Relaxed structures: Imma BaAg2(011) on Fm-3m Cu(111)

3 cells of BaAg2(011) on 16 of Cu(111), with [100] along [10-1]; the film is strained by +2.0% and +0.8% in the plane and −1.4% along its normal. The learned potential PET-MAD placed the film on the substrate, for up to three pairs of terminations. DFT then relaxed up to 6 Å on each side of the interface, with the rest of the substrate held and the rest of the film rigid, and the same atoms of each slab alone.

The interface (24 Ag, 12 Ba and 96 Cu atoms), relaxed in r2SCAN+rVV10:
132
Lattice="-5.0479 0 0 -2.5239 -17.4863 0 0 0 35.84" pbc="T T F"
Cu -6.309 -16.763 7.018
Cu -3.785 -16.763 7.018
Cu -5.047 -14.577 7.018
Cu -2.523 -14.577 7.018
Cu -6.309 -12.391 7.018
Cu -3.785 -12.391 7.018
Cu -5.047 -10.205 7.018
Cu -2.523 -10.205 7.018
Cu -3.785 -8.019 7.018
Cu -1.261 -8.019 7.018
Cu -5.047 -5.834 7.018
Cu -2.523 -5.834 7.018
Cu -3.785 -3.648 7.018
Cu -1.261 -3.648 7.018
Cu -5.047 -1.462 7.018
Cu -2.523 -1.462 7.018
Cu -5.048 -16.034 9.046
Cu -2.524 -16.034 9.046
Cu -6.31 -13.849 9.046
Cu -3.786 -13.849 9.046
Cu -5.048 -11.663 9.046
Cu -2.524 -11.663 9.046
Cu -6.31 -9.477 9.046
Cu -3.786 -9.477 9.046
Cu -5.048 -7.291 9.046
Cu -2.524 -7.291 9.046
Cu -3.786 -5.106 9.046
Cu -1.262 -5.106 9.046
Cu -5.048 -2.92 9.046
Cu -2.524 -2.92 9.046
Cu -3.786 -0.734 9.046
Cu -1.262 -0.734 9.046
Cu -7.567 -17.484 11.078
Cu -5.043 -17.484 11.078
Cu -6.305 -15.298 11.078
Cu -3.781 -15.298 11.078
Cu -5.043 -13.113 11.078
Cu -2.519 -13.113 11.078
Cu -6.305 -10.927 11.078
Cu -3.781 -10.927 11.078
Cu -5.043 -8.741 11.078
Cu -2.519 -8.741 11.078
Cu -3.781 -6.555 11.078
Cu -1.257 -6.555 11.078
Cu -5.043 -4.369 11.078
Cu -2.519 -4.369 11.078
Cu -3.781 -2.184 11.078
Cu -1.257 -2.184 11.078
Cu -6.282 -16.75 13.133
Cu -3.76 -16.76 13.147
Cu -5.018 -14.572 13.129
Cu -2.496 -14.579 13.123
Cu -6.291 -12.384 13.133
Cu -3.761 -12.385 13.129
Cu -5.043 -10.191 13.124
Cu -2.517 -10.201 13.139
Cu -3.787 -8.018 13.133
Cu -1.267 -8.009 13.133
Cu -5.054 -5.826 13.138
Cu -2.537 -5.829 13.137
Cu -3.788 -3.644 13.132
Cu -1.266 -3.643 13.118
Cu -5.039 -1.455 13.131
Cu -2.514 -1.456 13.136
Cu -4.996 -11.646 15.149
Cu -4.996 -16.025 15.207
Cu -2.476 -16.038 15.208
Cu -6.273 -13.864 15.169
Cu -3.713 -13.861 15.165
Cu -2.485 -11.665 15.209
Cu -6.302 -9.468 15.189
Cu -3.78 -9.489 15.201
Cu -5.049 -7.301 15.179
Cu -2.552 -7.3 15.189
Cu -3.823 -5.104 15.216
Cu -1.301 -5.096 15.172
Cu -5.088 -2.933 15.166
Cu -2.535 -2.931 15.18
Cu -3.796 -0.722 15.166
Cu -1.258 -0.748 15.209
Cu -4.964 -13.117 17.09
Cu -1.283 -6.554 17.141
Cu -3.855 -2.203 17.119
Cu -6.172 -10.942 17.183
Cu -5.165 -4.349 17.247
Cu -2.591 -0.045 17.192
Cu -2.584 -17.466 17.279
Cu -6.219 -15.288 17.288
Cu -3.693 -15.258 17.269
Cu -2.413 -13.105 17.294
Cu -3.697 -10.941 17.308
Cu -2.522 -8.771 17.252
Cu -5.038 -8.728 17.266
Cu -3.821 -6.574 17.281
Cu -2.616 -4.38 17.284
Cu -1.341 -2.193 17.319
Ag -4.367 -16.614 19.429
Ag -2.033 -10.792 19.499
Ag -4.134 -5.031 19.486
Ag -4.51 -9.713 19.675
Ag -1.604 -3.835 19.662
Ag -6.936 -15.575 19.786
Ba -4.483 -13.153 20.001
Ba -1.778 -7.311 20.026
Ba -4.233 -1.512 20.01
Ag -4.325 -8.256 22.132
Ag -1.762 -2.428 22.14
Ag -6.922 -14.055 22.163
Ba -4.346 -16.465 22.901
Ba -1.827 -10.634 22.928
Ba -4.319 -4.811 22.925
Ag -4.367 -13.064 23.323
Ag -1.812 -7.244 23.33
Ag -4.319 -1.412 23.323
Ba -6.859 -13.84 25.528
Ba -4.335 -8.011 25.528
Ba -1.811 -2.182 25.528
Ag -6.854 -17.312 25.654
Ag -4.33 -11.483 25.654
Ag -1.806 -5.654 25.654
Ag -4.33 -16.264 26.613
Ag -1.807 -10.435 26.613
Ag -4.33 -4.606 26.613
Ag -4.328 -13.699 27.886
Ag -1.804 -7.87 27.886
Ag -4.328 -2.041 27.886
Ag -6.851 -12.619 28.515
Ag -4.327 -6.791 28.515
Ag -1.804 -0.962 28.515
Ba -6.855 -16.13 28.918
Ba -4.331 -10.301 28.918
Ba -1.807 -4.472 28.918

The strained slab of Imma BaAg2(011) alone (24 Ag and 12 Ba atoms), relaxed in r2SCAN+rVV10:
36
Lattice="-5.0479 0 0 -2.5239 -17.4863 0 0 0 22.4" pbc="T T F"
Ba -4.333 -14.034 6.651
Ba -1.809 -8.205 6.651
Ba -4.333 -2.376 6.651
Ag -1.809 -11.712 7.065
Ag -4.333 -5.883 7.065
Ag -1.809 -0.054 7.065
Ag -6.857 -16.457 7.678
Ag -4.333 -10.629 7.678
Ag -1.809 -4.8 7.678
Ag -6.854 -13.899 8.953
Ag -4.33 -8.07 8.953
Ag -1.806 -2.242 8.953
Ag -4.331 -12.851 9.93
Ag -1.807 -7.022 9.93
Ag -4.331 -1.193 9.93
Ba -4.335 -16.328 10.056
Ba -1.811 -10.499 10.056
Ba -4.335 -4.671 10.056
Ba -6.862 -13.808 12.36
Ba -4.338 -7.979 12.36
Ba -1.814 -2.15 12.36
Ag -6.857 -17.279 12.486
Ag -4.334 -11.451 12.486
Ag -1.81 -5.622 12.486
Ag -4.334 -16.232 13.444
Ag -1.81 -10.403 13.444
Ag -4.334 -4.574 13.444
Ag -4.331 -13.666 14.717
Ag -1.807 -7.838 14.717
Ag -4.331 -2.009 14.717
Ag -6.855 -12.587 15.346
Ag -4.331 -6.758 15.346
Ag -1.807 -0.93 15.346
Ba -6.858 -16.098 15.749
Ba -4.334 -10.269 15.749
Ba -1.81 -4.44 15.749
